Relaxed structures: MgCu2GeSe4

In MgCu2GeSe4, every Cu atom was replaced by Li, Ag or Au. Each began in the structure of MgCu2GeSe4, and the atoms and the lattice relaxed within its symmetry.

MgCu2GeSe4 (I-42m), relaxed in PBEsol (Quantum ESPRESSO):
{"group": "I-42m", "cell": {"a": 5.7, "c": 10.94}, "sites": [["Cu", "4d", 0, 0.5, 0.25], ["Ge", "2b", 0, 0, 0.5], ["Mg", "2a", 0, 0, 0], ["Se", "8i", 0.2363, 0.2363, 0.6346]]}

MgCu2GeSe4 (I-42m), relaxed in N12 (VASP):
{"group": "I-42m", "cell": {"a": 5.693, "c": 11.039}, "sites": [["Cu", "4d", 0, 0.5, 0.25], ["Ge", "2b", 0, 0, 0.5], ["Mg", "2a", 0, 0, 0], ["Se", "8i", 0.2359, 0.2359, 0.6318]]}

MgLi2GeSe4 (I-42m), relaxed in r2SCAN (VASP):
{"group": "I-42m", "cell": {"a": 5.726, "c": 11.699}, "sites": [["Ge", "2b", 0, 0, 0.5], ["Li", "4d", 0, 0.5, 0.25], ["Mg", "2a", 0, 0, 0], ["Se", "8i", 0.2327, 0.2327, 0.6229]]}

MgLi2GeSe4 (I-42m), relaxed in PBEsol (Quantum ESPRESSO):
{"group": "I-42m", "cell": {"a": 5.725, "c": 11.555}, "sites": [["Ge", "2b", 0, 0, 0.5], ["Li", "4d", 0, 0.5, 0.25], ["Mg", "2a", 0, 0, 0], ["Se", "8i", 0.2326, 0.2326, 0.6249]]}

MgLi2GeSe4 (I-42m), relaxed in N12 (VASP):
{"group": "I-42m", "cell": {"a": 5.702, "c": 11.652}, "sites": [["Ge", "2b", 0, 0, 0.5], ["Li", "4d", 0, 0.5, 0.25], ["Mg", "2a", 0, 0, 0], ["Se", "8i", 0.2331, 0.2331, 0.6229]]}

MgAg2GeSe4 (I-42m), relaxed in r2SCAN (VASP):
{"group": "I-42m", "cell": {"a": 5.82, "c": 12.208}, "sites": [["Ag", "4d", 0, 0.5, 0.25], ["Ge", "2b", 0, 0, 0.5], ["Mg", "2a", 0, 0, 0], ["Se", "8i", 0.2335, 0.2335, 0.6157]]}

MgAg2GeSe4 (I-42m), relaxed in PBEsol (Quantum ESPRESSO):
{"group": "I-42m", "cell": {"a": 5.839, "c": 11.871}, "sites": [["Ag", "4d", 0, 0.5, 0.25], ["Ge", "2b", 0, 0, 0.5], ["Mg", "2a", 0, 0, 0], ["Se", "8i", 0.2337, 0.2337, 0.6191]]}

MgAg2GeSe4 (I-42m), relaxed in N12 (VASP):
{"group": "I-42m", "cell": {"a": 5.812, "c": 12.081}, "sites": [["Ag", "4d", 0, 0.5, 0.25], ["Ge", "2b", 0, 0, 0.5], ["Mg", "2a", 0, 0, 0], ["Se", "8i", 0.2338, 0.2338, 0.6163]]}

MgAu2GeSe4 (I-42m), unstable to distortion according to a learned potential, relaxed in PBEsol (Quantum ESPRESSO):
{"group": "I-42m", "cell": {"a": 5.893, "c": 11.575}, "sites": [["Au", "4d", 0, 0.5, 0.25], ["Ge", "2b", 0, 0, 0.5], ["Mg", "2a", 0, 0, 0], ["Se", "8i", 0.235, 0.235, 0.622]]}

MgAu2GeSe4 (I-42m), unstable to distortion according to a learned potential, relaxed in N12 (VASP):
{"group": "I-42m", "cell": {"a": 5.861, "c": 11.78}, "sites": [["Au", "4d", 0, 0.5, 0.25], ["Ge", "2b", 0, 0, 0.5], ["Mg", "2a", 0, 0, 0], ["Se", "8i", 0.2349, 0.2349, 0.6194]]}
